Relaxed surfaces of Ni3O5H4 (P-3m1)

Miller indices refer to the conventional cell with roughly a = 3.1 Å, c = 11.7 Å. A slab's termination, or an adsorbate's site, needn't be the most stable one. Unless it was free, the lattice is the bulk crystal's, which may come from another functional.

A (0001) slab (8 H, 6 Ni and 10 O atoms), relaxed in r2SCAN+U with the first 15 atoms held:
24
Lattice="3.0828 0 0 -1.5414 2.6698 0 0 0 36.77" pbc="T T F"
H 1.541 0.89 11.704
O 1.541 0.89 12.666
Ni 0 1.78 13.685
O 0 0 14.862
Ni 1.541 0.89 16.039
O 0 1.78 17.058
H 0 1.78 18.02
H 1.541 0.89 18.75
O 1.541 0.89 19.711
Ni 0 0 20.742
O 0 1.78 21.773
H 0 1.78 22.734
H 1.541 0.89 23.464
O 1.541 0.89 24.426
Ni 0 1.78 25.445
H 1.541 0.89 6.999
O 1.541 0.89 7.956
Ni 0 0 8.982
O 0 1.78 10.015
H 0 1.78 10.976
O 0 0 26.621
Ni 1.541 0.89 27.8
O 0 1.78 28.81
H 0 1.78 29.768

A (10-12) slab (40 H, 30 Ni and 50 O atoms), relaxed in r2SCAN+U:
120
Lattice="3.0828 0 0 0 25.8308 0 0 0 26.9717" pbc="T T F"
H 0 11.084 6.418
H 0 24 6.418
O 0 11.073 7.375
O 0 23.988 7.375
H 0 8.828 7.615
H 0 21.743 7.615
O 0 7.912 7.916
O 0 20.827 7.917
Ni 1.541 6.833 8.477
Ni 1.541 11.608 8.497
Ni 1.541 19.749 8.477
Ni 1.541 24.523 8.497
H 0 1.921 8.799
H 0 14.836 8.799
O 0 5.403 8.858
O 0 18.318 8.858
Ni 1.541 4.085 9.105
Ni 1.541 17 9.105
O 0 2.758 9.269
H 1.541 9.259 9.273
O 0 15.674 9.269
H 1.541 22.175 9.274
O 0 12.345 9.658
O 0 25.261 9.658
O 1.541 10.081 9.78
O 1.541 22.996 9.78
H 0 0.314 10.036
H 0 13.229 10.036
O 1.541 7.057 10.495
O 1.541 19.972 10.495
H 1.541 7.979 10.773
H 1.541 20.894 10.773
Ni 0 5.771 10.876
Ni 0 18.686 10.876
Ni 0 10.664 10.981
Ni 0 23.58 10.981
O 1.541 4.277 11.157
O 1.541 17.193 11.157
H 1.541 0.669 11.279
H 1.541 13.584 11.279
Ni 0 2.846 11.372
Ni 0 15.761 11.371
O 1.541 1.542 11.683
O 1.541 14.457 11.683
H 0 8.154 11.876
H 0 21.07 11.876
O 1.541 11.267 12.211
O 1.541 24.183 12.211
O 0 9.037 12.258
O 0 21.952 12.258
H 1.541 12.153 12.583
H 1.541 25.069 12.583
O 0 5.902 12.905
O 0 18.817 12.905
Ni 1.541 4.597 13.24
Ni 1.541 17.512 13.24
H 0 6.783 13.294
H 0 19.698 13.294
O 0 3.146 13.486
Ni 1.541 9.604 13.486
O 0 16.062 13.486
Ni 1.541 22.52 13.486
Ni 1.541 1.696 13.732
H 0 12.425 13.678
Ni 1.541 14.611 13.732
H 0 25.341 13.678
O 0 0.391 14.066
O 0 13.306 14.066
H 1.541 7.055 14.389
H 1.541 19.97 14.389
O 0 10.171 14.714
O 0 23.087 14.714
O 1.541 7.941 14.76
O 1.541 20.856 14.76
H 0 11.054 15.096
H 0 23.969 15.095
O 1.541 4.751 15.288
O 1.541 17.666 15.288
Ni 0 3.447 15.6
Ni 0 16.362 15.6
H 1.541 5.624 15.692
H 1.541 18.539 15.692
O 1.541 2.016 15.815
O 1.541 14.931 15.815
Ni 0 8.544 15.99
Ni 0 21.459 15.99
Ni 0 0.522 16.096
Ni 0 13.438 16.096
H 1.541 11.229 16.199
H 1.541 24.145 16.199
O 1.541 12.151 16.477
O 1.541 25.067 16.477
H 0 5.979 16.936
H 0 18.894 16.936
O 1.541 9.127 17.191
O 1.541 22.043 17.192
O 0 6.863 17.314
O 0 19.778 17.314
O 0 3.535 17.702
H 1.541 9.949 17.698
O 0 16.45 17.702
H 1.541 22.864 17.698
Ni 1.541 2.208 17.867
Ni 1.541 15.123 17.867
O 0 0.89 18.114
O 0 13.805 18.114
H 0 4.372 18.172
H 0 17.287 18.172
Ni 1.541 7.6 18.475
Ni 1.541 12.375 18.494
Ni 1.541 20.516 18.475
Ni 1.541 25.29 18.495
O 0 11.296 19.055
O 0 24.212 19.055
H 0 10.38 19.357
H 0 23.296 19.357
O 0 8.135 19.596
O 0 21.051 19.596
H 0 8.124 20.554
H 0 21.039 20.554

A (10-13) slab (40 H, 30 Ni and 50 O atoms), relaxed in r2SCAN+U with the first 50 atoms held:
120
Lattice="3.0828 0 0 0 28.4568 0 0 0 26.5205" pbc="T T F"
Ni 1.541 11.223 11.054
Ni 0 25.451 11.054
H 1.541 8.574 11.403
H 0 22.803 11.403
O 1.541 6.174 11.922
O 1.541 9.368 11.944
H 0 13.973 11.85
O 0 20.402 11.922
O 0 23.597 11.944
H 1.541 28.202 11.85
Ni 0 4.831 12.084
Ni 1.541 19.059 12.084
Ni 0 1.883 12.23
O 1.541 3.357 12.157
Ni 1.541 16.112 12.23
O 0 17.585 12.157
O 1.541 0.54 12.392
O 0 11.574 12.37
O 0 14.769 12.392
O 1.541 25.802 12.37
H 1.541 6.969 12.463
H 0 21.197 12.463
H 0 12.368 12.911
H 1.541 26.597 12.911
Ni 0 9.72 13.26
Ni 1.541 23.948 13.26
H 0 7.071 13.61
H 1.541 21.3 13.61
O 0 4.671 14.129
H 1.541 12.471 14.057
O 1.541 18.899 14.129
H 0 26.699 14.057
O 0 7.866 14.151
O 1.541 22.094 14.151
Ni 1.541 3.328 14.291
Ni 0 17.556 14.291
Ni 1.541 0.38 14.436
O 0 1.854 14.364
Ni 0 14.609 14.436
O 1.541 16.083 14.364
O 1.541 10.071 14.576
O 1.541 13.266 14.599
O 0 24.3 14.576
O 0 27.494 14.599
H 0 5.466 14.67
H 1.541 19.694 14.67
H 1.541 10.865 15.117
H 0 25.094 15.117
Ni 1.541 8.217 15.467
Ni 0 22.445 15.467
H 1.541 12.521 6.741
H 0 26.749 6.741
O 1.541 12.843 7.642
O 0 27.071 7.642
Ni 0 12.764 8.851
Ni 1.541 26.993 8.852
H 0 10.224 9.071
H 1.541 24.452 9.071
H 0 1.326 9.539
O 0 7.422 9.501
H 1.541 15.555 9.539
O 1.541 21.65 9.501
O 0 10.936 9.715
O 1.541 25.165 9.715
H 0 8.32 9.839
H 1.541 22.549 9.839
Ni 1.541 6.25 9.904
Ni 0 20.479 9.904
O 0 4.777 10.034
O 1.541 19.006 10.034
O 0 2.086 10.129
Ni 1.541 3.42 10.106
O 1.541 16.315 10.129
Ni 0 17.649 10.106
O 1.541 13.135 10.183
O 0 27.364 10.183
H 1.541 13.928 10.727
H 0 28.156 10.727
H 1.541 5.528 15.84
H 0 19.756 15.84
H 0 10.894 16.325
H 1.541 25.122 16.325
O 1.541 3.165 16.35
O 1.541 6.323 16.381
O 0 17.393 16.35
O 0 20.551 16.381
O 1.541 0.378 16.526
Ni 0 1.838 16.498
O 0 14.607 16.526
Ni 1.541 16.066 16.498
Ni 1.541 13.088 16.598
Ni 0 27.316 16.598
O 0 8.532 16.802
O 0 11.748 16.769
O 1.541 22.761 16.802
O 1.541 25.977 16.769
H 1.541 3.916 16.95
H 0 18.144 16.95
H 0 9.257 17.437
H 1.541 23.486 17.437
Ni 0 6.731 17.696
Ni 1.541 20.958 17.696
Ni 1.541 0.289 18.576
O 0 1.619 18.579
O 1.541 13.163 18.641
Ni 0 14.517 18.576
O 1.541 15.847 18.579
O 0 27.392 18.641
Ni 0 11.695 18.792
Ni 1.541 25.924 18.792
O 1.541 6.702 18.919
O 0 20.928 18.919
H 0 2.425 19.1
H 1.541 16.653 19.101
O 1.541 10.553 19.222
O 0 24.781 19.222
H 1.541 9.595 19.284
H 0 23.824 19.284
H 1.541 6.987 19.833
H 0 21.214 19.833

A (10-10) slab (32 H, 24 Ni and 40 O atoms), relaxed in r2SCAN+U:
96
Lattice="3.0828 0 0 0 23.5199 0 0 0 25.5491" pbc="T T F"
H 1.541 7.624 6.028
H 1.541 19.388 6.022
O 1.541 7.639 6.987
O 1.541 19.403 6.98
H 0 9.739 7.357
H 0 21.51 7.355
Ni 0 6.859 7.981
O 0 10.415 8.041
Ni 0 18.624 7.975
O 0 22.187 8.038
Ni 1.541 11.386 8.771
Ni 1.541 23.157 8.769
O 1.541 5.786 8.962
O 1.541 17.549 8.955
H 0 8.948 9.249
H 0 20.712 9.246
H 0 1.768 9.341
H 0 13.518 9.339
O 0 0.819 9.489
O 0 12.569 9.488
O 0 8.043 9.619
O 0 19.806 9.613
Ni 0 4.736 9.789
Ni 0 16.498 9.781
H 1.541 2.654 10.533
O 1.541 3.617 10.512
H 1.541 14.416 10.528
O 1.541 15.379 10.505
H 1.541 21.433 10.55
Ni 1.541 7.093 10.561
H 1.541 9.666 10.555
O 1.541 10.626 10.629
Ni 1.541 18.855 10.554
O 1.541 22.393 10.625
Ni 0 11.697 11.423
Ni 0 23.461 11.423
O 0 5.868 11.497
O 0 17.629 11.489
O 1.541 1.003 12.268
H 1.541 1.964 12.281
Ni 1.541 4.682 12.34
O 1.541 8.098 12.347
H 1.541 9.06 12.322
O 1.541 12.762 12.265
H 1.541 13.723 12.276
Ni 1.541 16.443 12.332
O 1.541 19.859 12.34
H 1.541 20.821 12.316
H 0 2.699 13.233
O 0 3.661 13.209
Ni 0 7.077 13.217
H 0 14.46 13.227
O 0 15.422 13.202
Ni 0 18.838 13.21
H 0 9.797 13.273
O 0 10.758 13.284
H 0 21.556 13.269
O 0 22.516 13.281
Ni 1.541 0.059 14.126
O 1.541 5.891 14.06
Ni 1.541 11.823 14.126
O 1.541 17.652 14.053
O 0 1.127 14.924
O 0 12.894 14.92
H 0 2.087 14.999
Ni 0 4.665 14.995
O 0 8.141 15.044
H 0 9.104 15.021
H 0 13.854 14.995
Ni 0 16.427 14.988
O 0 19.903 15.037
H 0 20.866 15.016
Ni 1.541 7.022 15.768
Ni 1.541 18.784 15.76
O 1.541 3.714 15.937
O 1.541 15.477 15.931
O 1.541 10.951 16.061
O 1.541 22.701 16.06
H 1.541 10.002 16.21
H 1.541 21.752 16.208
H 1.541 2.808 16.303
H 1.541 14.572 16.3
O 0 5.971 16.594
O 0 17.733 16.587
Ni 0 0.363 16.78
Ni 0 12.134 16.778
O 1.541 1.333 17.511
O 1.541 13.105 17.508
Ni 1.541 4.896 17.574
Ni 1.541 16.661 17.568
H 1.541 2.01 18.195
H 1.541 13.78 18.192
O 0 4.117 18.569
O 0 15.881 18.562
H 0 4.132 19.527
H 0 15.896 19.521
